Relaxed surfaces of ZrAl5Co2 (I4/mmm)

Miller indices refer to the conventional cell with roughly a = 4.0 Å, c = 14.2 Å. A slab's termination, or an adsorbate's site, needn't be the most stable one. Unless it was free, the lattice is the bulk crystal's, which may come from another functional.

A (001) slab with H added as an adsorbate (Al40Co16HZr8, net moment 5.9 μB), relaxed in r2SCAN with the first 32 atoms held:
65
Lattice="7.9187 0 0 0 7.9187 0 0 0 27.4067" pbc="T T F"
Al 1.98 0 6.376
Al 5.939 0 6.376
Al 0 1.98 6.376
Al 3.959 1.98 6.376
Al 1.98 3.959 6.376
Al 5.939 3.959 6.376
Al 0 5.939 6.376
Al 3.959 5.939 6.376
Co 0 0 7.576
Co 3.959 0 7.576
Co 0 3.959 7.576
Co 3.959 3.959 7.576
Co 1.98 1.98 7.777
Co 5.939 1.98 7.777
Co 1.98 5.939 7.777
Co 5.939 5.939 7.777
Al 1.98 0 9.172
Al 5.939 0 9.172
Al 0 1.98 9.172
Al 3.959 1.98 9.172
Al 1.98 3.959 9.172
Al 5.939 3.959 9.172
Al 0 5.939 9.172
Al 3.959 5.939 9.172
Al 0 0 11.351
Al 3.959 0 11.351
Zr 1.98 1.98 11.351
Zr 5.939 1.98 11.351
Al 0 3.959 11.351
Al 3.959 3.959 11.351
Zr 1.98 5.939 11.351
Zr 5.939 5.939 11.351
Al 0 5.939 13.55
Al 1.979 0.002 13.555
Al 5.94 0.002 13.555
Al 0 1.979 13.555
Al 3.959 1.979 13.556
Al 1.979 3.956 13.555
Al 5.939 3.956 13.555
Al 3.959 5.938 13.553
Co 1.975 1.979 14.874
Co 5.943 1.979 14.874
Co 1.98 5.938 14.86
Co 5.939 5.938 14.86
Co 3.959 0.006 15.148
Co 3.959 3.952 15.148
Co 0 0.003 15.152
Co 0 3.955 15.151
Al 0 5.938 16.429
Al 3.959 5.938 16.433
Al 0 1.979 16.462
Al 3.959 1.979 16.457
Al 1.979 3.959 16.454
Al 5.94 3.959 16.454
Al 1.979 7.917 16.454
Al 5.94 7.917 16.454
Zr 3.959 0.012 18.576
Al 1.948 1.978 18.605
Al 5.97 1.978 18.605
Zr 3.959 3.944 18.576
Zr 0 4.036 18.616
Al 2.039 5.938 18.593
Al 5.88 5.938 18.593
Zr 0 7.839 18.616
H 0 5.937 19.509

A (001) slab with H added as an adsorbate (Al40Co16HZr8, net moment 5.9 μB), relaxed in r2SCAN with the first 32 atoms held:
65
Lattice="7.9187 0 0 0 7.9187 0 0 0 27.4067" pbc="T T F"
Al 1.98 0 6.376
Al 5.939 0 6.376
Al 0 1.98 6.376
Al 3.959 1.98 6.376
Al 1.98 3.959 6.376
Al 5.939 3.959 6.376
Al 0 5.939 6.376
Al 3.959 5.939 6.376
Co 0 0 7.576
Co 3.959 0 7.576
Co 0 3.959 7.576
Co 3.959 3.959 7.576
Co 1.98 1.98 7.777
Co 5.939 1.98 7.777
Co 1.98 5.939 7.777
Co 5.939 5.939 7.777
Al 1.98 0 9.172
Al 5.939 0 9.172
Al 0 1.98 9.172
Al 3.959 1.98 9.172
Al 1.98 3.959 9.172
Al 5.939 3.959 9.172
Al 0 5.939 9.172
Al 3.959 5.939 9.172
Al 0 0 11.351
Al 3.959 0 11.351
Zr 1.98 1.98 11.351
Zr 5.939 1.98 11.351
Al 0 3.959 11.351
Al 3.959 3.959 11.351
Zr 1.98 5.939 11.351
Zr 5.939 5.939 11.351
Al 5.939 0 13.556
Al 3.962 1.978 13.555
Al 7.916 1.978 13.555
Al 1.98 3.961 13.554
Al 5.939 3.959 13.556
Al 3.961 5.94 13.557
Al 7.917 5.94 13.557
Al 1.98 7.917 13.552
Co 1.98 1.98 14.858
Co 5.939 1.975 14.874
Co 1.98 5.939 14.869
Co 5.939 5.943 14.875
Co 3.966 3.958 15.149
Co 7.912 3.958 15.149
Co 3.963 0 15.154
Co 7.915 0 15.154
Al 1.98 0.004 16.435
Al 1.98 3.955 16.434
Al 5.939 0.002 16.467
Al 0.006 1.977 16.459
Al 3.953 1.977 16.459
Al 5.939 3.958 16.458
Al 3.966 5.939 16.456
Al 7.912 5.939 16.456
Zr 0.081 0.004 18.622
Zr 3.878 0.004 18.622
Al 5.939 1.945 18.599
Al 1.98 2.045 18.631
Zr 3.977 3.954 18.578
Zr 7.901 3.954 18.578
Al 1.98 5.871 18.558
Al 5.939 5.97 18.625
H 1.98 0.302 19.515

A (001) slab with H added as an adsorbate (Al40Co16HZr8, net moment 4.8 μB), relaxed in r2SCAN with the first 32 atoms held:
65
Lattice="7.9187 0 0 0 7.9187 0 0 0 27.4067" pbc="T T F"
Zr 0 0 6.324
Zr 3.959 0 6.324
Al 1.98 1.98 6.326
Al 5.939 1.98 6.326
Zr 0 3.959 6.324
Zr 3.959 3.959 6.324
Al 1.98 5.939 6.326
Al 5.939 5.939 6.326
Al 1.98 0 8.457
Al 5.939 0 8.457
Al 0 1.98 8.457
Al 3.959 1.98 8.457
Al 1.98 3.959 8.457
Al 5.939 3.959 8.457
Al 0 5.939 8.457
Al 3.959 5.939 8.457
Co 0 0 9.768
Co 3.959 0 9.768
Co 0 3.959 9.768
Co 3.959 3.959 9.768
Co 1.98 1.98 10.037
Co 5.939 1.98 10.037
Co 1.98 5.939 10.037
Co 5.939 5.939 10.037
Al 1.98 0 11.351
Al 5.939 0 11.351
Al 0 1.98 11.351
Al 3.959 1.98 11.351
Al 1.98 3.959 11.351
Al 5.939 3.959 11.351
Al 0 5.939 11.351
Al 3.959 5.939 11.351
Al 0 0.003 13.54
Al 3.959 0.002 13.539
Al 0 3.957 13.54
Al 3.959 3.958 13.539
Zr 1.978 1.98 13.567
Zr 5.94 1.98 13.567
Zr 1.979 5.939 13.562
Zr 5.94 5.939 13.562
Al 1.974 0.01 15.735
Al 5.944 0.01 15.735
Al 1.974 3.949 15.735
Al 5.944 3.949 15.735
Al 0 5.939 15.738
Al 3.959 5.939 15.719
Al 0 1.98 15.769
Al 3.959 1.98 15.756
Co 1.984 5.939 17.093
Co 5.935 5.939 17.093
Co 1.959 1.98 17.18
Co 5.96 1.98 17.18
Co 0 0.032 17.335
Co 3.959 0.002 17.321
Co 0 3.927 17.335
Co 3.959 3.957 17.321
Al 3.959 1.98 18.513
Al 1.976 3.983 18.51
Al 5.943 3.983 18.51
Al 0 5.939 18.516
Al 3.959 5.939 18.52
Al 1.976 7.895 18.51
Al 5.943 7.895 18.51
Al 0 1.98 18.782
H 0 1.98 20.398

A (001) slab with N added as an adsorbate (Al40Co16NZr8, net moment 6.9 μB), relaxed in r2SCAN with the first 32 atoms held:
65
Lattice="7.9187 0 0 0 7.9187 0 0 0 27.4067" pbc="T T F"
Al 1.98 0 6.376
Al 5.939 0 6.376
Al 0 1.98 6.376
Al 3.959 1.98 6.376
Al 1.98 3.959 6.376
Al 5.939 3.959 6.376
Al 0 5.939 6.376
Al 3.959 5.939 6.376
Co 0 0 7.576
Co 3.959 0 7.576
Co 0 3.959 7.576
Co 3.959 3.959 7.576
Co 1.98 1.98 7.777
Co 5.939 1.98 7.777
Co 1.98 5.939 7.777
Co 5.939 5.939 7.777
Al 1.98 0 9.172
Al 5.939 0 9.172
Al 0 1.98 9.172
Al 3.959 1.98 9.172
Al 1.98 3.959 9.172
Al 5.939 3.959 9.172
Al 0 5.939 9.172
Al 3.959 5.939 9.172
Al 0 0 11.351
Al 3.959 0 11.351
Zr 1.98 1.98 11.351
Zr 5.939 1.98 11.351
Al 0 3.959 11.351
Al 3.959 3.959 11.351
Zr 1.98 5.939 11.351
Zr 5.939 5.939 11.351
Al 0 1.98 13.54
Al 0 5.939 13.543
Al 3.959 5.939 13.536
Al 1.977 0.009 13.551
Al 5.942 0.009 13.551
Al 3.959 1.98 13.57
Al 1.977 3.95 13.551
Al 5.942 3.95 13.551
Co 1.983 5.939 14.845
Co 5.936 5.939 14.845
Co 1.961 1.98 14.903
Co 5.958 1.98 14.903
Co 3.959 0.002 15.132
Co 3.959 3.957 15.132
Co 0 0.009 15.156
Co 0 3.95 15.156
Al 0 1.98 16.424
Al 3.959 1.98 16.443
Al 1.997 3.984 16.437
Al 5.922 3.984 16.437
Al 0 5.939 16.4
Al 3.959 5.939 16.437
Al 1.997 7.894 16.437
Al 5.922 7.894 16.437
N 0 1.98 18.468
Zr 3.959 0.037 18.584
Zr 3.959 3.922 18.584
Zr 0 4.103 18.585
Al 2.071 5.939 18.558
Al 5.848 5.939 18.558
Zr 0 7.775 18.585
Al 1.968 1.98 18.734
Al 5.951 1.98 18.734

A (001) slab with N added as an adsorbate (Al40Co16NZr8, net moment 5 μB), relaxed in r2SCAN with the first 32 atoms held:
65
Lattice="7.9187 0 0 0 7.9187 0 0 0 27.4067" pbc="T T F"
Zr 0 0 6.324
Zr 3.959 0 6.324
Al 1.98 1.98 6.326
Al 5.939 1.98 6.326
Zr 0 3.959 6.324
Zr 3.959 3.959 6.324
Al 1.98 5.939 6.326
Al 5.939 5.939 6.326
Al 1.98 0 8.457
Al 5.939 0 8.457
Al 0 1.98 8.457
Al 3.959 1.98 8.457
Al 1.98 3.959 8.457
Al 5.939 3.959 8.457
Al 0 5.939 8.457
Al 3.959 5.939 8.457
Co 0 0 9.768
Co 3.959 0 9.768
Co 0 3.959 9.768
Co 3.959 3.959 9.768
Co 1.98 1.98 10.037
Co 5.939 1.98 10.037
Co 1.98 5.939 10.037
Co 5.939 5.939 10.037
Al 1.98 0 11.351
Al 5.939 0 11.351
Al 0 1.98 11.351
Al 3.959 1.98 11.351
Al 1.98 3.959 11.351
Al 5.939 3.959 11.351
Al 0 5.939 11.351
Al 3.959 5.939 11.351
Al 3.959 0 13.515
Al 0 3.959 13.515
Al 3.959 3.959 13.525
Al 0 0 13.633
Zr 1.986 1.986 13.564
Zr 5.933 1.986 13.563
Zr 1.986 5.933 13.563
Zr 5.932 5.932 13.564
Al 2.085 0 15.72
Al 5.833 0 15.72
Al 3.96 1.996 15.743
Al 0 2.085 15.72
Al 1.996 3.96 15.743
Al 5.922 3.959 15.743
Al 0 5.833 15.72
Al 3.959 5.922 15.743
Co 0 0 16.956
Co 1.983 1.983 17.143
Co 5.935 1.983 17.144
Co 1.983 5.935 17.144
Co 5.935 5.935 17.143
Co 3.959 0 17.394
Co 0 3.959 17.394
Co 3.959 3.959 17.352
Al 1.867 0 18.519
Al 6.051 0 18.519
Al 0 1.867 18.519
Al 3.959 1.972 18.543
Al 1.972 3.959 18.543
Al 5.947 3.96 18.543
Al 3.96 5.947 18.543
Al 0 6.051 18.519
N 0 0 19.212
